Relaxed surfaces of ZnInAlSe4 (I-4)

Miller indices refer to the conventional cell with roughly a = 5.7 Å, c = 10.8 Å. A slab's termination, or an adsorbate's site, needn't be the most stable one. Unless it was free, the lattice is the bulk crystal's, which may come from another functional.

A (100) slab (4 Al, 4 In, 16 Se and 4 Zn atoms), relaxed in r2SCAN+rVV10:
28
Lattice="5.7136 0 0 0 10.9207 0 0 0 25.9532" pbc="T T F"
Se 1.389 6.775 7.122
Se 4.497 9.595 7.056
Al 0.035 8.117 8.409
Zn 2.511 5.919 8.94
In 3.205 10.405 9
Se 1.486 3.961 9.998
Se 4.349 1.525 10.121
Se 4.275 7.052 10.072
Se 1.254 9.359 10.197
In 5.691 5.45 11.521
Zn 0.021 0.062 11.558
Al 2.846 2.739 11.554
Se 4.326 9.434 12.886
Se 1.348 1.52 12.97
Se 1.509 6.98 12.983
Se 4.244 3.973 13.067
Zn 2.836 5.523 14.395
Al 0.011 8.2 14.399
In 2.879 10.911 14.432
Se 1.602 3.899 15.756
Se 4.221 6.985 15.832
Se 4.296 1.592 15.881
Se 1.371 9.421 15.955
Zn 0.346 0.459 17.013
In 5.365 4.944 16.953
Al 2.821 2.656 17.544
Se 1.467 1.314 18.832
Se 4.073 4.134 18.897

A (100) slab (6 Al, 6 In, 24 Se and 6 Zn atoms), relaxed in r2SCAN+rVV10 with the first 18 atoms held:
42
Lattice="5.7136 0 0 0 10.9207 0 0 0 31.6668" pbc="T T F"
Se 1.335 1.514 12.948
Se 4.314 9.406 12.884
Se 1.521 6.975 13.006
Se 4.256 3.946 13.07
In 2.857 0 14.405
Zn 2.857 5.46 14.405
Al 0 8.191 14.405
Se 1.457 3.946 15.74
Se 4.192 6.975 15.804
Se 4.378 1.514 15.862
Se 1.399 9.406 15.926
Zn 0 0 17.262
Al 2.857 2.73 17.262
In 0 5.46 17.262
Se 4.314 9.406 18.597
Se 1.335 1.514 18.661
Se 1.521 6.975 18.719
Se 4.256 3.946 18.783
Se 1.385 6.754 7.12
Se 4.497 9.577 7.057
Al 0.033 8.096 8.409
Zn 2.511 5.906 8.939
In 3.202 10.383 9
Se 1.478 3.957 10.003
Se 4.345 1.507 10.113
Se 4.274 7.035 10.075
Se 1.253 9.337 10.198
Al 2.851 2.735 11.543
In 5.703 5.456 11.541
Zn 0.008 0.035 11.551
Zn 2.849 5.495 20.116
Al 0.006 8.196 20.123
In 2.867 10.916 20.126
Se 1.604 3.877 21.469
Se 4.296 1.575 21.591
Se 4.225 6.967 21.553
Se 1.379 9.417 21.663
Zn 0.346 0.446 22.728
In 5.368 4.922 22.666
Al 2.824 2.636 23.258
Se 1.472 1.293 24.547
Se 4.073 4.116 24.609
